Relaxed structures: NaBa2Ta3O9

One point defect at a time was put into NaBa2Ta3O9: Ba interstitial; Ta interstitial; B interstitial. The perfect cell has 30 atoms. Its lattice was held, and the atoms relaxed.

A neutral Ba interstitial in NaBa2Ta3O9 (P-3m1), 30-atom cell, relaxed in r2SCAN:
{"group": "C2/m", "cell": {"a": 9.912, "b": 5.723, "c": 14.021, "beta": 90.0}, "sites": [["Ba", "2d", 0, 0.5, 0.5], ["Ba", "4i", 0.1669, 0.5, 0.0814], ["Ba", "4i", 0.2222, 0.5, 0.6222], ["Na", "4i", 0.0241, 0, 0.7528], ["O", "4i", 0.002, 0.5, 0.2339], ["O", "4i", 0.165, 0, 0.0819], ["O", "4i", 0.1916, 0, 0.5755], ["O", "8j", 0.0672, 0.2213, 0.382], ["O", "8j", 0.085, 0.2498, 0.922], ["O", "8j", 0.2434, 0.2363, 0.7632], ["Ta", "2a", 0, 0, 0], ["Ta", "2c", 0, 0, 0.5], ["Ta", "4i", 0.16, 0.5, 0.318], ["Ta", "4i", 0.165, 0.5, 0.8423]]}

A neutral Ba interstitial in NaBa2Ta3O9 (P-3m1), 30-atom cell, relaxed in PBEsol:
{"group": "C2/m", "cell": {"a": 9.876, "b": 5.702, "c": 13.97, "beta": 90.0}, "sites": [["Ba", "2d", 0, 0.5, 0.5], ["Ba", "4i", 0.1668, 0.5, 0.0817], ["Ba", "4i", 0.2216, 0.5, 0.6223], ["Na", "4i", 0.0215, 0, 0.7538], ["O", "4i", 0.0017, 0.5, 0.2351], ["O", "4i", 0.1651, 0, 0.0818], ["O", "4i", 0.1889, 0, 0.5746], ["O", "8j", 0.0683, 0.2197, 0.3841], ["O", "8j", 0.0848, 0.2502, 0.9218], ["O", "8j", 0.2444, 0.2365, 0.7627], ["Ta", "2a", 0, 0, 0], ["Ta", "2c", 0, 0, 0.5], ["Ta", "4i", 0.1607, 0.5, 0.3191], ["Ta", "4i", 0.1655, 0.5, 0.842]]}

A neutral Ta interstitial in NaBa2Ta3O9 (P-3m1), 30-atom cell, relaxed in r2SCAN:
31
Lattice="5.7227 0 0 -2.8613 4.956 0 0 0 14.0213" pbc="T T T"
O 1.335 2.43 0.034
Ta -1.731 4.109 0.993
Ta 2.904 1.701 1.205
O 1.455 0.695 2.401
O 4.287 0.828 2.496
O 2.826 3.285 2.53
Ba 0.298 3.054 2.68
Ta 2.844 4.929 3.702
Ba 2.894 1.595 4.836
O -1.409 4.082 4.78
O 0.033 1.581 4.874
O 1.466 4.121 4.873
Ta -0.011 3.276 6.007
O 1.414 2.464 7.11
O 4.265 2.451 7.093
O -0.041 4.934 7.091
Na 2.859 4.92 7.084
Ta 2.837 1.621 8.207
O 1.383 0.791 9.355
O 4.254 0.785 9.374
Ba -0.041 3.276 9.356
O 2.822 3.27 9.379
Ta 2.839 4.917 10.486
O -0.026 1.633 11.636
O -1.44 4.1 11.628
Ba 2.734 1.649 11.681
O 1.395 4.099 11.673
Ta -0.024 3.253 12.866
Na 4.988 0.357 13.415
O 4.186 2.384 13.831
O 2.771 0.002 14.005

A neutral Ta interstitial in NaBa2Ta3O9 (P-3m1), 30-atom cell, relaxed in PBEsol:
31
Lattice="5.7021 0 0 -2.8511 4.9382 0 0 0 13.97" pbc="T T T"
O 1.346 2.446 0.049
Ta -1.693 4.112 1
Ta 2.879 1.673 1.203
O 1.462 0.709 2.404
O 4.267 0.815 2.472
O 2.82 3.25 2.499
Ba 0.311 3.026 2.68
Ta 2.838 4.9 3.666
O -1.402 4.055 4.744
O 0.028 1.564 4.848
Ba 2.887 1.579 4.819
O 1.459 4.094 4.842
Ta -0.013 3.258 5.975
O 4.246 2.443 7.064
O 1.405 2.45 7.082
O -0.042 4.914 7.061
Na 2.844 4.9 7.053
Ta 2.823 1.616 8.181
O 1.378 0.793 9.328
O 4.234 0.789 9.346
Ba -0.045 3.267 9.325
O 2.807 3.261 9.347
Ta 2.823 4.905 10.456
O -0.026 1.634 11.603
Ba 2.717 1.655 11.641
O -1.438 4.085 11.587
O 1.381 4.088 11.63
Ta -0.036 3.255 12.829
Na 4.988 0.349 13.384
O 4.155 2.38 13.8
O 2.763 0.031 13.937

A neutral B interstitial in NaBa2Ta3O9 (P-3m1), 30-atom cell, relaxed in r2SCAN:
31
Lattice="5.7227 0 0 -2.8613 4.956 0 0 0 14.0213" pbc="T T T"
O 0.034 4.684 0.128
Ta 2.831 1.595 1.129
O 2.407 3.543 1.174
B 3.011 3.392 2.375
O 4.335 0.808 2.508
O 1.487 0.969 2.455
Ba 0.043 3.357 2.484
Ta -0.003 0.152 3.668
Ba 2.896 1.783 4.782
O 0.067 1.867 4.84
O -1.397 4.284 4.868
O 1.461 4.327 4.954
Ta 0.028 3.43 6.006
Na 0.042 0.099 7.021
O -1.424 2.534 7.133
O 2.796 0.083 7.161
O 1.441 2.587 7.163
Ta 2.869 1.684 8.242
O 1.423 0.821 9.422
O 4.291 0.777 9.377
Ba -0.005 3.306 9.408
O 2.879 3.274 9.476
Ta 2.859 4.932 10.562
O -0.082 1.658 11.579
Ba 2.858 1.584 11.732
O -1.446 4.112 11.767
O 1.427 4.079 11.761
Ta 0.005 3.193 12.959
Na -0.049 0.151 13.768
O 1.305 1.991 13.787
O 4.332 2.188 13.949

A neutral B interstitial in NaBa2Ta3O9 (P-3m1), 30-atom cell, relaxed in PBEsol:
31
Lattice="5.7021 0 0 -2.8511 4.9382 0 0 0 13.97" pbc="T T T"
O 0.03 4.662 0.149
Ta 2.823 1.558 1.112
O 2.411 3.523 1.171
B 2.99 3.367 2.376
O 4.303 0.808 2.497
O 1.464 0.955 2.452
Ba 0.033 3.342 2.478
Ta -0.01 0.169 3.674
Ba 2.881 1.779 4.766
O 0.074 1.865 4.802
O -1.394 4.273 4.84
O 1.458 4.317 4.917
Ta 0.021 3.422 5.988
Na 0.028 0.089 7.036
O 2.796 0.085 7.127
O -1.415 2.53 7.1
O 1.438 2.582 7.133
Ta 2.858 1.682 8.216
O 4.277 0.775 9.342
O 1.423 0.822 9.386
Ba -0.002 3.3 9.371
O 2.875 3.265 9.442
Ta 2.851 4.917 10.524
O -0.082 1.669 11.532
Ba 2.852 1.583 11.682
O -1.436 4.105 11.729
O 1.423 4.073 11.721
Ta 0.007 3.177 12.9
Na -0.038 0.14 13.713
O 1.314 1.977 13.734
O 4.314 2.174 13.9
